Relaxed structures: P63/mmc InGaO3(0001) on Fm-3m CaO(100)

6 cells of InGaO3(0001) on 5 of CaO(100), with [2-1-10] along [011]; the film is strained by +2.0% and −1.8% in the plane and +0.0% along its normal. The learned potential PET-MAD placed the film on the substrate, for up to three pairs of terminations. DFT then relaxed up to 6 Å on each side of the interface, with the rest of the substrate held and the rest of the film rigid, and the same atoms of each slab alone.

The interface (40 Ca, 18 Ga, 18 In and 94 O atoms), relaxed in r2SCAN+rVV10:
170
Lattice="3.3892 0 0 0 16.9459 0 0 0 51.2" pbc="T T F"
Ca 1.695 1.692 6.801
O 3.389 3.386 6.831
Ca 1.695 5.081 6.801
O 3.389 6.775 6.831
Ca 1.695 8.47 6.801
O 3.389 10.165 6.831
Ca 1.695 11.859 6.801
O 3.389 13.554 6.831
Ca 1.695 15.248 6.801
O 3.389 16.943 6.831
Ca 0.001 -0.001 9.166
O 1.694 1.694 9.176
Ca 0.001 3.388 9.166
O 1.694 5.084 9.176
Ca 0.001 6.777 9.166
O 1.694 8.473 9.176
Ca 0.001 10.166 9.166
O 1.694 11.862 9.176
Ca 0.001 13.556 9.166
O 1.694 15.251 9.176
O 0 0 11.558
Ca 1.695 1.695 11.558
O 0 3.389 11.558
Ca 1.695 5.084 11.558
O 0 6.778 11.558
Ca 1.695 8.473 11.558
O 0 10.168 11.558
Ca 1.695 11.862 11.558
O 0 13.557 11.558
Ca 1.695 15.251 11.558
Ca 0 0 13.955
O 1.695 1.695 13.955
Ca 0 3.389 13.955
O 1.695 5.084 13.955
Ca 0 6.778 13.955
O 1.695 8.473 13.955
Ca 0 10.168 13.955
O 1.695 11.862 13.955
Ca 0 13.557 13.955
O 1.695 15.251 13.955
O 0 0 16.351
Ca 1.695 1.695 16.351
O 0 3.389 16.351
Ca 1.695 5.084 16.351
O 0 6.778 16.351
Ca 1.695 8.473 16.351
O 0 10.168 16.351
Ca 1.695 11.862 16.351
O 0 13.557 16.351
Ca 1.695 15.251 16.351
Ca 0 0 18.748
O 1.695 1.695 18.748
Ca 0 3.389 18.748
O 1.695 5.084 18.748
Ca 0 6.778 18.748
O 1.695 8.473 18.748
Ca 0 10.168 18.748
O 1.695 11.862 18.748
Ca 0 13.557 18.748
O 1.695 15.251 18.748
Ca 1.676 1.685 21.11
O 3.381 3.4 21.121
Ca 1.7 5.025 21.142
Ca 1.696 11.885 21.135
O 3.383 13.546 21.11
Ca 1.68 15.265 21.119
O 3.371 16.937 21.101
O 0.019 6.827 21.215
Ca 1.715 8.483 21.157
O 0.014 10.117 21.224
O 1.635 1.695 23.366
O 1.698 11.878 23.402
O 1.667 15.27 23.45
Ca 3.345 0.002 23.5
O 1.731 5.027 23.451
Ca 3.369 13.636 23.503
Ca 3.347 3.25 23.596
Ca 0.057 6.527 23.565
Ca 0.026 10.381 23.649
O 1.815 8.627 24.031
O 3.248 1.237 25.551
O 3.338 12.49 25.552
O 0.182 7.15 25.775
Ga 1.872 7.892 25.759
Ga 1.548 1.161 26.306
Ga 1.653 12.4 26.286
O 0.929 11.136 27.577
O 0.743 16.717 27.609
O 1.994 8.209 27.651
O 2.062 13.663 27.736
O 1.965 2.301 27.771
O 0.357 5.17 27.786
In 0.338 7.086 28.634
In 2.049 4.344 28.711
In 2.194 15.628 28.663
In 2.092 9.947 28.854
In 0.42 12.813 28.924
In 0.37 1.505 28.992
O 2.06 6.308 29.82
O 0.376 9.082 29.803
O 0.425 14.759 29.796
O 2.124 0.499 29.884
O 0.36 3.398 29.875
O 2.158 11.866 29.888
Ga 2.097 0.551 31.797
O 0.403 1.466 31.798
Ga 0.403 3.376 31.797
O 2.097 4.291 31.798
Ga 2.097 6.2 31.797
O 0.403 7.115 31.798
Ga 0.403 9.024 31.797
O 2.097 9.939 31.798
Ga 2.097 11.849 31.797
O 0.403 12.764 31.798
Ga 0.403 14.673 31.797
O 2.097 15.588 31.798
O 2.098 0.578 33.752
O 0.403 3.403 33.752
O 2.098 6.227 33.752
O 0.403 9.051 33.752
O 2.098 11.876 33.752
O 0.403 14.7 33.752
In 0.403 1.507 34.804
In 2.098 4.331 34.804
In 0.403 7.155 34.804
In 2.098 9.98 34.804
In 0.403 12.804 34.804
In 2.098 15.628 34.804
O 2.099 2.435 35.855
O 0.404 5.26 35.855
O 2.099 8.084 35.855
O 0.404 10.908 35.855
O 2.099 13.733 35.855
O 0.404 16.557 35.855
O 0.404 1.55 37.81
Ga 2.098 2.465 37.811
O 2.098 4.374 37.81
Ga 0.403 5.289 37.811
O 0.404 7.198 37.81
Ga 2.098 8.113 37.811
O 2.098 10.023 37.81
Ga 0.403 10.938 37.811
O 0.404 12.847 37.81
Ga 2.098 13.762 37.811
O 2.098 15.671 37.81
Ga 0.403 16.586 37.811
O 0.401 5.241 39.73
O 0.401 10.89 39.73
O 0.401 16.539 39.73
O 2.096 2.448 39.797
O 2.096 8.096 39.797
O 2.096 13.745 39.797
In 2.096 4.365 40.733
In 2.096 10.014 40.733
In 2.096 15.663 40.733
In 0.402 1.457 40.886
In 0.402 7.105 40.886
In 0.402 12.754 40.886
O 2.097 0.53 41.842
O 2.097 6.179 41.842
O 2.097 11.827 41.842
O 0.401 3.435 41.923
O 0.401 9.084 41.923
O 0.401 14.732 41.923
Ga 0.397 3.757 43.714
Ga 0.397 9.405 43.714
Ga 0.397 15.054 43.714
O 2.092 3.812 44.38
O 2.092 9.46 44.38
O 2.092 15.109 44.38

The strained slab of P63/mmc InGaO3(0001) alone (18 Ga, 18 In and 54 O atoms), relaxed in r2SCAN+rVV10:
90
Lattice="3.3892 0 0 0 16.9459 0 0 0 33.6" pbc="T T F"
O 0.395 1.966 7.249
O 0.396 7.615 7.249
O 0.396 13.269 7.248
Ga 2.089 2.018 7.909
Ga 2.091 7.667 7.909
Ga 2.091 13.32 7.908
O 2.091 2.399 9.683
O 2.091 8.047 9.683
O 2.091 13.696 9.683
O 0.397 5.312 9.756
O 0.397 10.96 9.756
O 0.397 16.609 9.756
In 2.092 4.378 10.715
In 2.092 10.026 10.715
In 2.092 15.675 10.716
In 0.397 1.471 10.88
In 0.397 7.119 10.88
In 0.397 12.768 10.879
O 0.397 3.39 11.808
O 0.397 9.039 11.808
O 0.397 14.688 11.808
O 2.092 0.59 11.877
O 2.092 6.238 11.877
O 2.092 11.887 11.876
Ga 2.092 0.537 13.794
O 0.397 1.452 13.795
Ga 0.397 3.362 13.794
O 2.091 4.277 13.795
Ga 2.092 6.186 13.794
O 0.397 7.101 13.795
Ga 0.397 9.01 13.794
O 2.091 9.925 13.795
Ga 2.092 11.835 13.794
O 0.397 12.75 13.795
Ga 0.397 14.659 13.794
O 2.091 15.574 13.795
O 2.092 0.564 15.749
O 0.397 3.389 15.749
O 2.092 6.213 15.749
O 0.397 9.037 15.749
O 2.092 11.861 15.749
O 0.397 14.686 15.749
In 0.398 1.493 16.801
In 2.092 4.317 16.801
In 0.398 7.141 16.801
In 2.092 9.966 16.801
In 0.398 12.79 16.801
In 2.092 15.614 16.801
O 2.093 2.421 17.852
O 0.398 5.246 17.852
O 2.093 8.07 17.852
O 0.398 10.894 17.852
O 2.093 13.719 17.852
O 0.398 16.543 17.852
O 0.398 1.536 19.808
Ga 2.092 2.451 19.808
O 2.092 4.36 19.808
Ga 0.397 5.275 19.808
O 0.398 7.184 19.808
Ga 2.092 8.099 19.808
O 2.092 10.008 19.808
Ga 0.397 10.924 19.808
O 0.398 12.833 19.808
Ga 2.092 13.748 19.808
O 2.092 15.657 19.808
Ga 0.397 16.572 19.808
O 0.396 5.227 21.728
O 0.396 10.876 21.728
O 0.396 16.525 21.728
O 2.09 2.434 21.795
O 2.09 8.082 21.795
O 2.09 13.731 21.795
In 2.09 4.351 22.73
In 2.09 10 22.73
In 2.09 15.649 22.73
In 0.396 1.443 22.883
In 0.396 7.091 22.883
In 0.396 12.74 22.883
O 2.092 0.516 23.839
O 2.092 6.165 23.839
O 2.092 11.813 23.839
O 0.396 3.421 23.92
O 0.396 9.07 23.92
O 0.396 14.719 23.92
Ga 0.392 3.743 25.711
Ga 0.392 9.391 25.711
Ga 0.392 15.04 25.711
O 2.087 3.798 26.377
O 2.087 9.446 26.377
O 2.087 15.095 26.377
